Relaxed structures from a DFT study of Nb in place of Ti at the 180° domain wall on (110) in tetragonal PbTiO3

They can include metastable forms and reference structures, such as a clean host or a free molecule. Learned potentials proposed many of the starting structures, and made any amorphous part.

The defect with the wall at one place (NbO132Pb44Ti43, charge +1), relaxed in r2SCAN+rVV10:
220
Lattice="8.2658 5.5229 0 -8.2658 5.5229 0 -0.0016 2.7615 30.3827" pbc="T T T"
O -2.075 2.484 0.032
O 2.058 2.484 0.032
O -2.075 8.007 0.033
O 2.058 8.007 0.032
Pb -0.279 1.224 1.425
O -4.06 3.88 1.4
Ti -2.26 3.941 1.369
O 0.072 3.88 1.4
Ti 1.873 3.941 1.369
O 4.205 3.88 1.4
Pb -4.412 6.747 1.425
Pb -0.279 6.747 1.425
Pb 3.854 6.747 1.425
O 0.073 9.403 1.4
Ti -2.26 9.464 1.369
Ti 1.873 9.464 1.369
O -1.945 2.525 2.775
O 2.188 2.526 2.775
O -6.087 5.293 2.759
O -1.954 5.293 2.759
O 2.179 5.293 2.759
O 6.312 5.293 2.759
O -1.945 8.048 2.775
O 2.188 8.048 2.774
O 0.093 1.151 4.118
Pb -4.496 3.925 4.13
Pb -0.363 3.925 4.129
Pb 3.77 3.925 4.129
Ti -6.395 6.682 4.135
O -4.04 6.674 4.118
Ti -2.263 6.682 4.135
O 0.092 6.674 4.118
Ti 1.87 6.682 4.136
O 4.226 6.674 4.118
Ti 6.004 6.682 4.136
Pb -0.363 9.448 4.129
O -1.949 2.524 5.532
O 2.184 2.524 5.532
O -6.078 5.292 5.522
O -1.946 5.291 5.522
O 2.186 5.291 5.521
O 6.32 5.291 5.522
O -1.949 8.047 5.532
O 2.183 8.048 5.532
Pb -0.364 1.153 6.897
O -4.038 3.912 6.91
Ti -2.268 3.914 6.891
O 0.094 3.912 6.909
Ti 1.863 3.913 6.892
O 4.227 3.913 6.91
Pb -4.499 6.676 6.897
Pb -0.364 6.675 6.894
Pb 3.768 6.676 6.895
Ti -2.268 9.437 6.891
O 0.094 9.437 6.909
Ti 1.863 9.438 6.892
O -1.944 2.535 8.29
O 2.189 2.535 8.291
O -6.075 5.295 8.284
O -1.943 5.294 8.284
O 2.188 5.295 8.282
O 6.322 5.294 8.284
O -1.944 8.058 8.29
O 2.188 8.059 8.29
Pb -4.495 3.912 9.636
Pb -0.365 3.914 9.646
Pb 3.771 3.915 9.636
Pb -0.366 9.435 9.644
O 0.094 1.15 9.669
Ti -6.402 6.676 9.657
O -4.034 6.672 9.674
Ti -2.26 6.675 9.654
O 0.091 6.673 9.661
Ti 1.861 6.675 9.651
O 4.226 6.674 9.659
Ti 5.994 6.676 9.65
O -6.075 5.287 11.045
O -1.951 5.288 11.046
O 2.184 5.288 11.038
O 6.318 5.288 11.044
O 2.187 8.047 11.049
O -1.943 2.524 11.052
O 2.195 2.525 11.053
O -1.949 8.046 11.054
Pb -4.463 6.681 12.349
Ti -2.261 3.916 12.422
Ti 1.875 3.938 12.41
Pb -0.373 6.683 12.422
Pb 3.774 6.683 12.417
Pb 7.885 6.681 12.387
O -4.042 9.433 12.45
Ti -2.266 9.443 12.419
Ti 1.872 9.422 12.409
O -4.038 3.904 12.455
O 0.098 3.915 12.454
O 0.096 9.424 12.454
O -1.954 5.284 13.808
O 2.192 5.283 13.802
O -1.96 8.044 13.818
O -6.085 8.053 13.803
O 2.189 8.052 13.816
O 6.306 8.053 13.815
O -1.955 10.795 13.806
O 2.195 10.798 13.793
Pb -0.305 4.027 15.143
Pb -0.335 9.415 15.139
Pb 3.881 9.39 15.142
Pb 3.904 4.066 15.157
O -4.099 6.647 15.184
O 0.069 6.644 15.176
O 4.21 6.645 15.167
Nb -6.363 6.687 15.212
Ti -2.296 6.69 15.209
Ti 1.869 6.693 15.208
Ti 6.028 6.701 15.204
O 0.042 12.169 15.173
O -2.085 5.253 16.544
O 2.062 5.25 16.548
O -2.098 10.768 16.547
O -6.226 8.023 16.607
O -2.104 8.014 16.585
O 2.039 8.016 16.593
O 6.149 8.017 16.594
O 2.066 10.763 16.552
Ti -1.918 3.937 17.951
O -0.123 3.886 17.973
Ti 2.217 3.964 17.973
Pb -3.884 6.729 18.05
Pb 0.222 6.742 18.017
Pb 4.386 6.73 18.013
O -4.256 9.411 17.983
O -0.125 9.401 17.974
Ti 2.219 9.431 17.976
O 4.011 9.402 17.985
Ti -1.921 9.46 17.953
Pb 0.19 12.256 18.117
O -2.23 5.293 19.334
O 1.906 5.297 19.34
O -6.378 8.043 19.344
O -2.238 8.037 19.34
O 1.897 8.042 19.345
O 6.038 8.038 19.34
O -2.223 10.814 19.334
O 1.897 10.816 19.331
Pb 0.312 3.933 20.741
Ti -6.052 6.685 20.731
O -4.274 6.672 20.691
Ti -1.915 6.683 20.733
O -0.138 6.673 20.693
Ti 2.218 6.684 20.739
O 3.997 6.674 20.697
Ti 6.331 6.685 20.74
Pb -3.814 9.448 20.733
Pb 0.311 9.449 20.74
Pb 4.452 9.453 20.733
O -0.147 12.194 20.683
O -2.235 5.291 22.097
O 1.899 5.292 22.097
O -6.369 8.051 22.102
O -2.234 8.052 22.1
O 1.899 8.052 22.101
O 6.032 8.051 22.102
O -2.237 10.815 22.099
O 1.895 10.814 22.096
Ti -1.912 3.919 23.496
O -0.143 3.913 23.481
Ti 2.222 3.916 23.494
Pb -3.814 6.682 23.498
Pb 0.319 6.682 23.501
Pb 4.449 6.682 23.506
O -4.276 9.433 23.481
Ti -1.913 9.44 23.495
O -0.144 9.434 23.48
Ti 2.222 9.442 23.493
O 3.99 9.436 23.48
Pb 0.32 12.205 23.501
O -2.236 5.293 24.862
O 1.898 5.293 24.862
O -6.367 8.047 24.855
O -2.234 8.046 24.855
O 1.9 8.048 24.855
O 6.032 8.047 24.855
O -2.236 10.815 24.863
O 1.896 10.817 24.861
Pb 0.316 3.928 26.259
Ti -6.05 6.684 26.255
O -4.272 6.673 26.265
Ti -1.918 6.684 26.255
O -0.14 6.674 26.265
Ti 2.215 6.684 26.254
O 3.993 6.674 26.265
Ti 6.348 6.684 26.254
Pb -3.818 9.45 26.26
Pb 0.316 9.451 26.258
Pb 4.448 9.451 26.26
O -0.139 12.197 26.265
O -2.225 5.292 27.626
O 1.908 5.292 27.626
O -6.367 8.047 27.612
O -2.234 8.048 27.612
O 1.898 8.047 27.612
O 6.031 8.048 27.612
O -2.225 10.815 27.627
O 1.908 10.814 27.625
Ti -1.919 3.942 29.02
O -0.118 3.879 28.986
Pb -3.9 6.749 28.968
Pb 0.233 6.749 28.967
Pb 4.366 6.749 28.967
O -4.251 9.402 28.986
O -0.118 9.403 28.986
O 4.014 9.402 28.986
Ti -6.052 9.465 29.02
Ti -1.919 9.465 29.02
Ti 2.214 9.464 29.02
Pb 0.233 12.272 28.967
O -6.237 8.006 30.353
O -2.104 8.006 30.353
O 2.029 8.006 30.353
O 6.162 8.006 30.353

The defect with the wall at one place (NbO132Pb44Ti43, charge +1), relaxed in r2SCAN+rVV10:
220
Lattice="8.2658 5.5229 0 -8.2658 5.5229 0 -0.0016 2.7615 30.3827" pbc="T T T"
O -2.067 2.485 0.029
O 2.066 2.485 0.029
O -2.067 8.008 0.029
O 2.067 8.008 0.029
Pb -0.27 1.229 1.435
O -4.051 3.881 1.395
Ti -2.251 3.944 1.374
O 0.081 3.881 1.396
Ti 1.882 3.944 1.374
O 4.214 3.881 1.396
Pb -4.403 6.752 1.436
Pb -0.27 6.752 1.435
Pb 3.863 6.752 1.436
O 0.082 9.404 1.396
Ti -2.251 9.467 1.374
Ti 1.882 9.467 1.374
O -1.936 2.526 2.769
O 2.197 2.526 2.77
O -6.078 5.296 2.754
O -1.946 5.296 2.753
O 2.187 5.296 2.754
O 6.32 5.296 2.754
O -1.936 8.049 2.77
O 2.197 8.049 2.77
O 0.101 1.152 4.114
Pb -4.488 3.929 4.14
Pb -0.355 3.929 4.139
Pb 3.778 3.929 4.14
Ti -6.387 6.685 4.14
O -4.032 6.675 4.114
Ti -2.254 6.685 4.141
O 0.101 6.675 4.114
Ti 1.879 6.685 4.141
O 4.234 6.675 4.114
Ti 6.012 6.685 4.141
Pb -0.355 9.452 4.139
O -1.94 2.526 5.526
O 2.193 2.526 5.527
O -6.07 5.292 5.518
O -1.938 5.292 5.517
O 2.194 5.292 5.518
O 6.328 5.292 5.517
O -1.94 8.05 5.526
O 2.192 8.05 5.527
Pb -0.358 1.155 6.905
O -4.03 3.912 6.903
Ti -2.261 3.915 6.898
O 0.101 3.911 6.902
Ti 1.87 3.914 6.898
O 4.235 3.913 6.903
Pb -4.491 6.678 6.905
Pb -0.357 6.677 6.903
Pb 3.775 6.678 6.902
Ti -2.261 9.438 6.898
O 0.101 9.437 6.902
Ti 1.87 9.439 6.898
O -1.939 2.532 8.283
O 2.196 2.531 8.283
O -6.07 5.295 8.281
O -1.938 5.294 8.281
O 2.193 5.294 8.281
O 6.327 5.294 8.281
O -1.938 8.055 8.283
O 2.193 8.055 8.283
O 0.1 1.15 9.666
Pb -4.485 3.91 9.651
Pb -0.357 3.912 9.662
Pb 3.781 3.914 9.651
Ti -6.395 6.674 9.659
O -4.027 6.673 9.673
Ti -2.251 6.675 9.657
O 0.098 6.673 9.66
Ti 1.868 6.674 9.652
O 4.231 6.673 9.66
Ti 6 6.675 9.653
Pb -0.358 9.434 9.662
O -1.934 2.526 11.042
O 2.203 2.528 11.042
O -6.066 5.292 11.044
O -1.941 5.293 11.048
O 2.193 5.294 11.043
O 6.328 5.293 11.045
O -1.939 8.05 11.045
O 2.195 8.049 11.04
Pb -4.453 6.673 12.344
O -4.031 3.903 12.419
Ti -2.264 3.908 12.429
O 0.108 3.911 12.422
Ti 1.875 3.931 12.412
Pb -0.367 6.672 12.423
Pb 3.78 6.674 12.418
Pb 7.89 6.673 12.385
O -4.032 9.432 12.421
Ti -2.264 9.437 12.429
O 0.107 9.425 12.421
Ti 1.874 9.413 12.409
O -1.948 5.285 13.814
O 2.201 5.282 13.813
O -6.067 8.042 13.79
O -1.953 8.036 13.803
O 2.195 8.039 13.802
O 6.316 8.041 13.801
O -1.945 10.801 13.812
O 2.207 10.8 13.8
Pb -0.383 3.965 15.208
Pb 3.817 4.009 15.21
Nb -6.35 6.673 15.208
O -4.073 6.664 15.21
Ti -2.29 6.677 15.197
O 0.088 6.663 15.216
Ti 1.866 6.678 15.2
O 4.235 6.662 15.212
Ti 6.024 6.682 15.198
Pb -0.387 9.398 15.203
Pb 3.805 9.364 15.212
O 0.071 12.186 15.205
O -1.974 5.281 16.57
O 2.182 5.281 16.574
O -1.962 8.03 16.552
O 2.192 8.035 16.555
O 6.313 8.041 16.557
O -6.08 8.054 16.562
O -1.966 10.796 16.571
O 2.17 10.785 16.57
O 0.065 3.873 17.939
Pb -0.294 6.756 17.93
Pb 3.846 6.758 17.939
O -4.067 9.383 17.937
O 0.057 9.369 17.938
O 4.191 9.382 17.935
Ti -2.276 3.939 17.977
Ti 1.865 3.961 17.995
Ti 1.86 9.446 18.005
Ti -2.259 9.48 17.979
Pb -0.308 12.295 17.999
Pb -4.309 6.801 18.054
O -6.221 7.989 19.29
O -2.114 7.972 19.283
O 2.052 7.987 19.296
O 6.184 7.986 19.294
O -2.135 5.24 19.362
O 2.019 5.242 19.371
O -2.109 10.759 19.366
O 1.995 10.755 19.367
O -4.277 6.634 20.707
O -0.133 6.64 20.729
O 4.005 6.639 20.739
Ti -6.087 6.708 20.719
Ti -1.93 6.703 20.729
Ti 2.203 6.705 20.732
Ti 6.323 6.711 20.738
O -0.134 12.165 20.729
Pb 0.211 3.998 20.797
Pb -3.913 9.521 20.799
Pb 0.21 9.515 20.799
Pb 4.345 9.518 20.793
O -2.252 5.286 22.104
O 1.883 5.287 22.107
O -6.374 8.058 22.084
O -2.242 8.059 22.081
O 1.894 8.059 22.085
O 6.028 8.06 22.086
O -2.247 10.809 22.108
O 1.88 10.809 22.107
O -0.152 3.915 23.447
O -4.284 9.436 23.446
O 3.982 9.436 23.448
Ti -1.93 3.928 23.5
Ti 2.204 3.925 23.496
Pb -3.825 6.695 23.496
Pb 0.309 6.695 23.5
Pb 4.438 6.694 23.504
Ti -1.929 9.448 23.5
O -0.152 9.433 23.45
Ti 2.204 9.451 23.496
Pb 0.309 12.217 23.499
O -6.372 8.043 24.844
O -2.241 8.042 24.843
O 1.895 8.043 24.845
O 6.027 8.044 24.845
O -2.241 5.288 24.863
O 1.894 5.286 24.865
O -2.24 10.809 24.866
O 1.893 10.81 24.866
Pb 0.314 3.932 26.276
Ti -6.053 6.686 26.255
O -4.276 6.673 26.262
Ti -1.922 6.687 26.257
O -0.144 6.674 26.264
Ti 2.212 6.686 26.255
O 3.99 6.674 26.263
Ti 6.345 6.686 26.257
Pb -3.821 9.455 26.277
Pb 0.314 9.454 26.275
Pb 4.445 9.455 26.277
O -0.143 12.197 26.265
O -2.227 5.292 27.623
O 1.906 5.293 27.624
O -6.367 8.052 27.604
O -2.235 8.052 27.603
O 1.898 8.052 27.605
O 6.03 8.052 27.605
O -2.227 10.816 27.625
O 1.907 10.816 27.624
Ti -1.915 3.944 29.025
O -0.114 3.879 28.979
Pb -3.898 6.754 28.978
Pb 0.237 6.753 28.976
Pb 4.368 6.753 28.977
O -4.247 9.402 28.979
O -0.114 9.402 28.979
O 4.019 9.402 28.979
Ti -6.048 9.467 29.025
Ti -1.915 9.468 29.025
Ti 2.218 9.467 29.025
Pb 0.237 12.276 28.976
O -6.23 8.003 30.345
O -2.098 8.003 30.345
O 2.035 8.003 30.346
O 6.168 8.003 30.346
